Relaxed surfaces of CaLiSiSbO6 (P42/n)

Miller indices refer to the conventional cell with roughly a = 7.3 Å, c = 7.3 Å. A slab's termination, or an adsorbate's site, needn't be the most stable one. Unless it was free, the lattice is the bulk crystal's, which may come from another functional.

A (210) slab (16 Ca, 16 Li, 96 O, 16 Sb and 16 Si atoms), relaxed in r2SCAN with the first 56 atoms held:
160
Lattice="7.3436 0 0 0 16.307 0 0 0 28.0656" pbc="T T F"
O 5.419 0.467 11.757
O 3.23 3.855 11.799
O 7.105 11.935 11.843
O 3.91 6.267 12.107
O 1.747 7.983 12.053
O 6.902 14.464 12.18
Li 1.836 2.446 12.402
Li 5.508 2.446 12.402
Ca 1.658 10.6 12.402
Ca 5.329 10.6 12.402
O 6.902 6.735 12.624
O 3.91 14.932 12.697
O 1.747 13.216 12.751
O 3.23 1.037 13.005
O 5.419 4.425 13.047
O 7.105 9.264 12.962
Sb 0 4.892 13.217
Si 3.672 4.892 13.217
Si 0 13.046 13.217
Sb 3.672 13.046 13.217
O 1.924 5.359 13.388
O 4.114 8.747 13.43
O 0.239 0.52 13.473
O 3.433 11.159 13.738
O 5.596 12.875 13.684
O 0.442 3.049 13.811
Li 1.836 7.338 14.033
Li 5.508 7.338 14.033
Ca 2.014 15.492 14.033
Ca 5.686 15.492 14.033
O 3.433 3.517 14.328
O 0.442 11.627 14.254
O 5.596 1.801 14.382
O 4.114 5.929 14.636
O 0.239 14.156 14.592
O 1.924 9.318 14.678
Si 0 1.631 14.848
Sb 3.672 1.631 14.848
Sb 0 9.784 14.848
Si 3.672 9.784 14.848
O 5.419 10.251 15.018
O 7.105 5.412 15.104
O 3.23 13.639 15.061
O 1.747 1.461 15.315
O 6.902 7.941 15.442
O 3.91 16.051 15.368
Ca 1.658 4.077 15.663
Ca 5.329 4.077 15.663
Li 1.836 12.23 15.663
Li 5.508 12.23 15.663
O 6.902 0.212 15.885
O 1.747 6.693 16.012
O 3.91 8.409 15.959
O 7.105 2.741 16.223
O 3.23 10.821 16.266
O 5.419 14.21 16.309
O 3.582 0.021 7.422
O 0.468 8.536 7.494
Ca 1.93 12.134 7.544
O 4.017 12.993 7.613
O 2.44 6.235 7.673
O 6.029 15.087 7.695
Li 1.544 4.536 7.861
Li 5.205 11.057 7.93
O 7.294 11.284 8.034
O 5.142 7.143 8.066
O 1.37 14.4 8.05
O 3.738 2.659 8.167
Sb 7.113 7.025 8.219
Sb 4.141 14.737 8.185
Ca 5.473 1.281 8.304
O 7.143 5.174 8.321
O 3.27 10.582 8.514
Ca 1.914 1.075 8.613
O 0.001 2.355 8.569
Si 3.7 6.55 8.563
Li 1.949 9.107 8.731
Si 7.276 14.638 8.701
O 3.991 5.207 9.504
O 1.748 3.628 9.632
O 6.742 13.436 9.638
O 7.282 16.02 9.618
O 3.16 7.611 9.75
O 5.293 11.104 9.856
Sb 7.242 11.487 9.908
Sb 3.699 3.26 9.96
Si 3.57 11.217 10.009
Si 0.107 3.07 10.061
O 1.936 12.006 10.056
O 4.103 15.035 10.081
O 0.163 7.131 10.163
O 5.668 3.16 10.33
O 3.434 1.305 10.412
O 0.421 9.656 10.548
Ca 1.939 5.732 10.8
Ca 5.753 5.679 10.794
Li 2.211 13.811 10.897
Li 5.42 13.828 10.984
O 0.519 1.846 11.124
O 3.378 10.004 11.132
O 5.566 8.321 11.158
O 0.199 4.383 11.303
O 4.004 12.474 11.352
O 1.961 15.778 11.44
Si 7.314 8.224 11.545
Sb 0.036 0 11.568
Si 3.675 0.053 11.584
Sb 3.672 8.138 11.605
Sb 3.659 6.545 16.411
Si 0.006 6.446 16.532
Si 3.655 14.647 16.51
Sb 0.036 14.675 16.479
O 1.943 15.208 16.592
O 4.064 2.213 16.72
O 0.235 10.271 16.789
O 3.444 4.674 16.906
O 0.439 12.809 16.88
O 5.561 6.379 16.984
Li 2.012 0.886 17.109
Li 5.438 0.858 17.183
Ca 1.972 8.967 17.233
Ca 5.764 8.932 17.387
O 0.397 5.026 17.488
O 5.639 11.381 17.635
O 3.429 13.371 17.7
O 1.984 2.749 17.905
O 0.244 7.548 17.925
Si 0.081 11.609 17.956
O 4.053 15.855 17.995
Si 3.558 3.467 18.063
Sb 3.705 11.426 18.082
Sb 0.014 3.187 18.169
O 3.174 7.044 18.233
O 5.35 3.579 18.28
O 7.194 14.967 18.382
O 6.888 1.266 18.468
O 1.75 11.218 18.478
O 3.893 9.459 18.651
Li 4.725 5.761 18.985
Ca 5.381 13.84 19.4
Si 7.246 16.286 19.391
O 3.402 4.254 19.517
Si 3.585 8.052 19.485
O 7.111 12.276 19.457
O 6.859 9.446 19.682
O 1.482 0.042 19.839
Sb 3.439 16.244 19.804
Sb 0.223 7.741 19.889
O 4.051 11.944 19.891
Ca 1.918 13.082 19.887
O 0.083 3.502 20.027
O 4.9 7.404 20.094
Li 5.822 10.948 20.135
Li 1.553 4.711 20.191
O 2.13 8.264 20.2
O 3.873 1.625 20.337
O 6.09 15.893 20.416
Ca 5.241 3.309 20.566
O 3.481 14.583 20.63
O 0.243 6.146 20.771

A (001) slab (8 Ca, 8 Li, 48 O, 8 Sb and 8 Si atoms), relaxed in r2SCAN:
80
Lattice="7.2927 0 0 0 7.2927 0 0 0 29.7071" pbc="T T F"
O 2.585 4.445 7.235
O 1.905 0.871 7.431
Sb 3.78 0.073 7.461
O 4.347 2.061 7.463
Si 3.23 3.203 7.953
O 1.89 2.089 8.269
Ca 6.56 1.985 8.609
O 6.854 6.982 9.249
O 3.906 3.814 9.311
Ca 1.462 5.4 9.274
O 3.806 6.859 9.303
O 6.869 3.97 9.486
Li 5.499 5.389 9.474
Li 1.926 1.724 10.114
O 1.78 0.087 10.78
O 1.648 3.415 10.762
O 3.781 1.639 10.893
O 6.863 1.883 10.863
Sb 3.551 3.587 11.242
Si 7.139 3.649 11.155
Si 3.506 7.214 11.221
Sb 7.114 7.227 11.158
O 3.184 5.498 11.377
O 0.196 5.337 11.481
O 5.205 6.946 11.617
O 5.426 3.868 11.693
Ca 5.359 1.756 12.821
O 0.23 3.229 12.919
O 3.139 0.274 12.952
Li 5.35 5.428 13.035
O 0.169 0.324 13.088
O 3.168 3.214 13.138
Li 1.664 1.756 13.179
Ca 1.702 5.424 13.162
O 3.823 5.319 14.427
O 6.852 5.504 14.397
O 5.426 0.331 14.617
O 5.233 3.196 14.632
Sb 7.158 3.589 14.833
Si 7.155 7.234 14.836
Si 3.508 3.587 14.871
Sb 3.511 7.236 14.875
O 1.78 3.978 15.091
O 1.587 6.842 15.075
O 0.177 1.672 15.28
O 3.205 1.857 15.31
Ca 5.349 1.778 16.545
Li 5.311 5.403 16.528
O 3.815 3.971 16.619
O 6.815 6.861 16.569
Li 1.704 1.781 16.672
O 6.785 3.921 16.755
O 3.876 6.875 16.788
Ca 1.713 5.402 16.886
O 1.78 0.222 18.014
O 1.559 3.3 18.09
O 3.843 1.691 18.227
O 6.83 1.852 18.33
Sb 3.467 3.58 18.55
Si 7.152 3.568 18.486
Sb 7.197 7.233 18.466
Si 3.492 0.003 18.552
O 0.135 5.285 18.814
O 3.216 5.53 18.844
O 5.426 3.734 18.927
O 5.294 7.061 18.945
Li 5.573 5.37 19.593
O 3.222 0.324 20.221
Li 1.853 1.743 20.234
O 0.259 0.168 20.396
Ca 5.108 1.754 20.433
O 0.16 3.212 20.404
O 3.208 3.335 20.458
Ca 2.914 5.631 21.098
O 5.536 5.735 21.438
Si 6.876 6.849 21.754
Sb 0.134 3.72 22.247
O 0.701 5.707 22.244
O 5.551 4.518 22.276
O 6.232 0.799 22.472

A (210) slab (16 Ca, 16 Li, 96 O, 16 Sb and 16 Si atoms), relaxed in r2SCAN with the first 60 atoms held:
160
Lattice="7.3436 0 0 0 16.307 0 0 0 27.8439" pbc="T T F"
Sb 0 0 11.587
Si 3.672 0 11.587
Si 0 8.153 11.587
Sb 3.672 8.153 11.587
O 5.419 0.467 11.757
O 3.23 3.855 11.799
O 7.105 11.935 11.843
O 3.91 6.267 12.107
O 1.747 7.983 12.053
O 6.902 14.464 12.18
Li 1.836 2.446 12.402
Li 5.508 2.446 12.402
Ca 1.658 10.6 12.402
Ca 5.329 10.6 12.402
O 6.902 6.735 12.624
O 3.91 14.932 12.697
O 1.747 13.216 12.751
O 3.23 1.037 13.005
O 5.419 4.425 13.047
O 7.105 9.264 12.962
Sb 0 4.892 13.217
Si 3.672 4.892 13.217
Si 0 13.046 13.217
Sb 3.672 13.046 13.217
O 1.924 5.359 13.388
O 4.114 8.747 13.43
O 0.239 0.52 13.473
O 3.433 11.159 13.738
O 5.596 12.875 13.684
O 0.442 3.049 13.811
Li 1.836 7.338 14.033
Li 5.508 7.338 14.033
Ca 2.014 15.492 14.033
Ca 5.686 15.492 14.033
O 3.433 3.517 14.328
O 0.442 11.627 14.254
O 5.596 1.801 14.382
O 4.114 5.929 14.636
O 0.239 14.156 14.592
O 1.924 9.318 14.678
Si 0 1.631 14.848
Sb 3.672 1.631 14.848
Sb 0 9.784 14.848
Si 3.672 9.784 14.848
O 5.419 10.251 15.018
O 7.105 5.412 15.104
O 3.23 13.639 15.061
O 1.747 1.461 15.315
O 6.902 7.941 15.442
O 3.91 16.051 15.368
Ca 1.658 4.077 15.663
Ca 5.329 4.077 15.663
Li 1.836 12.23 15.663
Li 5.508 12.23 15.663
O 6.902 0.212 15.885
O 1.747 6.693 16.012
O 3.91 8.409 15.959
O 7.105 2.741 16.223
O 3.23 10.821 16.266
O 5.419 14.21 16.309
O 6.369 14.618 7.418
O 0.441 8.554 7.505
O 2.454 6.24 7.638
Ca 5.629 12.409 7.629
O 3.287 0.296 7.684
Ca 2.099 11.928 7.658
Li 5.865 3.682 7.807
Li 1.591 4.559 7.802
O 7.078 5.165 7.903
O 0.103 11.257 8.041
O 5.125 7.276 8.108
Sb 3.533 14.747 8.088
O 4.175 2.891 8.194
Sb 7.125 7.004 8.181
O 1.547 14.295 8.436
O 7.085 2.448 8.624
Si 3.68 6.584 8.567
O 3.298 10.331 8.556
Si 7.303 14.554 8.707
Ca 5.22 0.923 8.818
Ca 1.677 1.119 8.898
Li 1.84 9.096 8.937
O 3.857 12.705 8.874
Li 4.821 9.218 8.989
O 1.756 3.563 9.501
O 4.03 5.277 9.503
O 6.725 13.313 9.594
O 7.157 15.956 9.577
O 3.129 7.651 9.72
O 5.414 10.902 9.798
Si 3.65 11.357 9.932
Sb 3.711 3.301 9.977
Sb 7.305 11.385 9.976
O 4.109 15.266 10.011
Si 0.017 3.102 10.125
O 0.179 6.985 10.098
O 1.872 11.862 10.115
O 3.447 1.395 10.421
O 5.654 3.26 10.509
O 0.446 9.522 10.508
Ca 1.983 5.732 10.88
Ca 5.718 5.685 10.909
Li 2.142 13.748 10.885
Li 5.303 13.878 10.856
O 0.529 1.823 11.048
O 5.573 8.231 11.042
O 3.44 10.024 11.088
O 0.26 4.393 11.261
O 1.928 15.814 11.329
O 4.047 12.453 11.358
Sb 3.668 6.512 16.489
Sb 0.009 14.654 16.518
Si 3.661 14.677 16.549
Si 0.01 6.477 16.558
O 1.906 15.236 16.57
O 4.119 2.22 16.675
O 0.197 10.275 16.762
O 0.411 12.794 16.848
O 3.451 4.625 16.938
O 5.585 6.406 16.932
Li 1.56 0.928 17.117
Li 5.453 0.881 17.164
Ca 1.974 8.999 17.244
O 0.407 5.048 17.456
Ca 5.75 8.937 17.475
O 3.342 13.368 17.623
O 5.625 11.414 17.659
O 1.954 2.759 17.84
O 0.255 7.562 17.909
O 4.099 15.804 17.887
Si 0.049 11.616 17.98
Sb 3.696 11.452 18.137
Si 3.627 3.299 18.166
Sb 7.332 3.256 18.189
O 5.404 3.721 18.228
O 3.108 7.124 18.229
O 6.952 1.304 18.351
O 1.71 11.209 18.434
O 7.197 14.999 18.432
O 3.844 9.502 18.699
Si 7.241 0.083 19.365
O 3.944 1.959 19.387
O 3.318 4.37 19.434
O 7.18 12.408 19.412
Si 3.597 8.053 19.504
Sb 3.499 0.151 19.603
O 6.929 9.481 19.618
Li 5.108 5.391 19.657
Ca 1.896 13.369 19.691
O 1.506 0.155 19.754
Ca 5.439 13.81 19.756
Sb 0.243 7.768 19.882
O 3.839 12.176 19.883
O 0.331 3.512 20.02
O 4.969 7.434 20.018
Li 1.616 4.831 20.283
O 2.17 8.171 20.3
O 6.015 16.091 20.349
O 0.15 6.1 20.631
O 3.503 14.887 20.59

A (121) slab (16 Ca, 16 Li, 96 O, 16 Sb and 16 Si atoms), relaxed in r2SCAN with the first 59 atoms held:
160
Lattice="10.3495 0 0 0.0719 12.6605 0 0 0 27.0146" pbc="T T F"
Ca 7.671 0.977 11.331
Li 2.623 1.079 11.403
Si 2.641 4.245 11.403
Si 7.816 4.245 11.403
Li 2.659 7.41 11.403
Sb 2.677 10.575 11.403
Sb 7.852 10.575 11.403
O 0.556 1.112 11.537
Ca 7.961 7.512 11.476
O 10.324 7.822 11.576
O 9.296 5.261 11.678
O 9.458 11.693 11.75
O 6.769 5.601 11.896
O 1.734 5.673 12.051
O 4.135 4.845 12.244
O 4.297 11.277 12.316
O 1.494 11.608 12.594
O 6.817 11.771 12.605
O 2.57 9.048 12.669
Ca 10.277 3.092 12.821
Si 0.036 0.029 12.894
Si 5.211 0.029 12.894
Li 5.229 3.194 12.894
O 2.205 3.332 12.872
Sb 0.072 6.359 12.894
Sb 5.247 6.359 12.894
O 8.288 9.387 12.915
Li 5.265 9.525 12.894
Ca 0.216 9.627 12.966
O 7.923 3.671 13.119
O 3.676 0.948 13.183
O 9 1.111 13.193
O 6.196 1.442 13.471
O 6.358 7.874 13.543
O 8.759 7.046 13.736
O 3.724 7.118 13.891
O 1.035 1.026 14.037
O 1.197 7.458 14.109
O 0.169 4.897 14.212
Ca 2.533 5.207 14.312
O 9.937 11.607 14.25
Sb 2.641 2.144 14.384
Sb 7.816 2.144 14.384
Li 7.834 5.309 14.384
Si 2.677 8.474 14.384
Si 7.852 8.474 14.384
Li 7.87 11.64 14.384
O 5.767 5.341 14.518
Ca 2.822 11.742 14.456
O 5.185 12.052 14.556
O 4.247 3.263 14.731
O 4.158 9.491 14.659
O 1.63 9.831 14.877
O 6.945 9.903 15.032
O 9.346 9.075 15.225
O 9.436 2.847 15.297
O 7.709 0.617 15.649
O 6.632 3.177 15.575
O 1.606 3.34 15.585
O 7.73 6.253 6.695
O 2.199 5.433 7.225
O 2.937 11.758 7.404
O 8.113 11.773 7.435
Li 7.063 10.205 7.543
Li 9.864 10.879 7.788
O 1.485 11.791 7.911
Ca 2.695 3.425 8.251
O 0.141 9.179 8.272
Ca 2.278 9.675 8.329
Li 8.094 3.235 8.485
O 10.006 3.344 8.472
O 5.002 3.544 8.527
Sb 8.002 6.498 8.461
O 4.139 0.877 8.633
Sb 2.659 6.501 8.643
O 4.265 7.483 8.568
O 5.715 9.598 8.565
Si 7.927 0.081 8.674
Si 2.605 0.177 8.701
O 1.679 1.502 8.834
O 6.93 1.407 8.87
O 9.362 0.601 9.229
O 9.575 6.988 9.385
O 6.622 7.336 9.526
O 7.75 4.876 9.558
O 1.661 7.687 9.681
Ca 5.152 11.459 9.725
Sb 5.18 2.155 9.811
Si 5.311 8.568 9.805
Si 10.373 8.617 9.839
Sb 0.083 2.136 9.86
Li 10.118 4.917 9.897
O 3.09 5.14 9.911
O 7.389 11.796 9.914
Ca 5.402 5.312 9.965
O 3.808 9.586 10.125
O 8.841 9.346 10.232
O 2.847 12.111 10.162
O 1.083 9.913 10.488
O 1.177 3.668 10.602
O 3.534 2.802 10.74
O 8.848 2.901 10.896
O 6.364 3.261 11.038
O 5.335 0.685 11.147
O 6.236 9.453 11.074
O 4.733 7.351 11.176
Ca 5.147 7.328 15.7
Li 10.209 7.276 15.681
Li 0.02 1.04 15.759
O 7.396 7.485 15.814
Sb 10.387 10.598 15.846
O 3.125 0.918 15.872
Ca 5.392 1.159 15.926
Si 0.052 4.283 15.86
Si 5.231 4.287 15.873
Sb 5.371 10.596 15.895
O 8.898 5.184 16.131
O 3.847 5.38 16.2
O 2.787 7.88 16.152
O 1.215 12.105 16.418
O 1.022 5.694 16.469
O 3.675 11.255 16.752
Li 2.614 9.654 16.895
O 6.222 5.211 17.02
O 8.973 11.248 16.987
O 5.196 9.069 17.113
O 4.627 3.169 17.207
O 6.451 11.698 17.166
Li 2.601 3.385 17.278
Si 2.558 0.006 17.388
Ca 7.987 3.403 17.402
Sb 2.632 6.396 17.443
Sb 7.78 6.403 17.383
O 0.751 9.588 17.403
O 9.323 1.097 17.535
Si 7.973 12.625 17.478
O 10.343 3.627 17.601
O 9.479 7.422 17.647
O 1.853 1.577 17.837
O 6.801 1.547 18.035
O 4.186 0.52 18.264
Si 0.114 8.463 18.41
O 4.198 7.101 18.509
O 6.789 7.688 18.577
Si 5.264 8.339 18.586
Sb 0.223 2.019 18.719
Sb 5.1 2.088 18.733
O 2.488 4.929 18.673
O 1.392 7.469 18.741
O 8.29 5.235 18.812
O 2.218 11.829 18.773
Ca 0.15 5.478 18.899
Ca 0.064 11.393 18.949
Ca 7.465 10.072 18.975
Li 4.033 11.161 19.042
O 8.163 12.14 19.075
Li 4.246 4.922 19.424
O 9.702 9.299 19.536
O 5.222 9.545 19.618
O 4.931 3.229 20.156

A (102) slab (16 Ca, 16 Li, 96 O, 16 Sb and 16 Si atoms), relaxed in r2SCAN with the first 67 atoms held:
160
Lattice="7.2927 0 0 0 16.3298 0 0 0 29.0212" pbc="T T F"
Li 1.823 2.5 11.842
Li 1.823 10.664 11.842
Ca 5.47 2.58 12.001
Ca 5.47 10.745 12.001
O 5.56 13.182 12.135
O 6.999 6.862 12.196
O 1.92 5.184 12.279
O 3.94 6.7 12.278
O 0.341 9.319 12.421
O 3.286 9.381 12.588
O 4.007 0.527 12.736
Sb 0 4.954 12.662
Si 3.646 4.954 12.662
Si 0 13.119 12.662
Sb 3.646 13.119 12.662
O 6.951 0.589 12.903
O 3.353 3.208 13.046
O 5.373 4.723 13.045
O 0.293 3.045 13.128
O 1.732 13.055 13.189
Ca 1.823 7.327 13.322
Ca 1.823 15.492 13.322
Li 5.47 7.408 13.482
Li 5.47 15.573 13.482
O 4.025 11.511 13.738
O 6.914 11.684 13.651
O 5.379 9.401 14.039
O 6.932 14.209 14.069
O 3.988 14.306 14.219
O 1.726 1.252 14.259
Si 0 1.697 14.302
Sb 3.646 1.697 14.302
O 5.566 2.142 14.345
Sb 0 9.862 14.302
Si 3.646 9.862 14.302
O 3.305 5.417 14.385
O 0.361 5.514 14.534
O 1.914 10.322 14.565
O 3.268 8.212 14.865
O 0.378 8.039 14.952
Li 1.823 4.151 15.122
Li 1.823 12.316 15.122
Ca 5.47 4.231 15.281
Ca 5.47 12.396 15.281
O 5.56 6.668 15.415
O 6.999 0.348 15.476
O 3.94 0.186 15.557
O 1.92 15 15.558
O 0.341 2.805 15.7
O 3.286 2.867 15.867
Si 0 6.605 15.941
Sb 3.646 6.605 15.941
Sb 0 14.77 15.941
Si 3.646 14.77 15.941
O 4.007 10.343 16.016
O 6.951 10.405 16.183
O 3.353 13.024 16.326
O 5.373 14.539 16.325
O 0.293 12.861 16.407
O 1.732 6.542 16.468
Ca 1.823 0.814 16.602
Ca 1.823 8.979 16.602
Li 5.47 0.894 16.761
Li 5.47 9.059 16.761
O 6.914 5.17 16.931
O 4.025 4.997 17.018
O 5.379 2.887 17.318
O 3.243 2.244 7.714
O 7.215 10.348 7.738
Li 2.028 0.714 8.576
Li 1.775 9.667 8.608
Ca 5.366 15.043 8.596
O 5.804 3.438 8.69
Ca 5.692 8.874 8.701
O 6.991 13.322 8.843
O 2.042 11.705 8.944
O 1.301 3.766 9.085
O 4.047 13.119 9.059
O 0.338 15.985 9.118
Sb 3.919 3.068 9.196
Sb 0.057 11.502 9.287
O 3.338 15.911 9.332
O 3.927 7.129 9.411
Si 7.157 3.378 9.637
O 7.08 7.218 9.614
O 3.432 9.786 9.607
Si 3.65 11.586 9.6
Ca 1.88 14.122 9.589
O 5.381 11.17 9.695
Ca 1.845 5.896 9.768
O 0.409 9.626 10.02
Li 5.493 6.024 10.069
Li 5.627 13.198 10.298
O 7.095 2.002 10.491
O 3.861 4.478 10.54
O 3.974 1.759 10.558
O 6.79 4.506 10.809
O 5.391 15.939 10.755
Sb 0.015 0.043 10.973
Si 3.64 0.015 10.951
O 1.768 7.766 11.037
Si 0.034 8.19 11.013
Sb 3.666 8.243 10.968
O 5.579 8.673 11.062
O 3.342 11.813 11.23
O 0.3 12.007 11.241
O 1.922 0.542 11.325
O 0.405 14.54 11.631
O 3.238 14.69 11.558
O 6.938 7.705 17.382
O 4.036 7.793 17.435
O 1.756 11.085 17.543
Sb 0.01 3.33 17.568
Si 3.611 3.34 17.561
Si 0.012 11.494 17.608
Sb 3.66 11.468 17.61
O 5.557 11.965 17.617
O 3.335 15.303 17.734
O 0.432 15.301 17.777
O 1.9 3.846 17.89
O 3.277 1.756 18.15
Li 1.891 13.838 18.145
O 0.385 1.559 18.325
Li 1.87 5.873 18.373
Ca 5.452 5.934 18.543
Ca 5.408 14.075 18.563
O 7.073 10.202 18.733
O 5.661 0.224 18.797
O 2.002 8.493 18.922
O 3.897 9.977 18.932
O 0.333 12.699 18.916
Si 3.716 8.256 19.02
O 3.328 12.758 19.058
Si 0.077 16.279 19.085
Sb 7.277 8.329 19.297
Sb 3.641 0.138 19.38
O 6.833 3.839 19.42
O 3.942 3.997 19.426
O 0.327 6.324 19.559
O 5.318 8.042 19.623
O 3.39 6.633 19.687
O 1.622 0.169 19.785
Li 5.187 2.548 19.789
Ca 1.971 2.539 20.088
Ca 1.826 10.592 20.337
O 6.914 15.06 20.252
O 4.015 14.862 20.396
Si 7.287 5.033 20.523
O 3.899 1.448 20.708
O 5.351 12.899 20.699
Si 3.626 13.248 20.651
Sb 0.038 13.229 20.759
Sb 3.757 5.216 21.031
O 0.337 8.938 21.039
O 1.961 13.692 21.069
O 1.301 4.464 21.226
O 5.825 5.348 21.166
Li 6.381 10.26 21.5
O 3.301 11.97 21.616
O 0.263 11.659 21.724
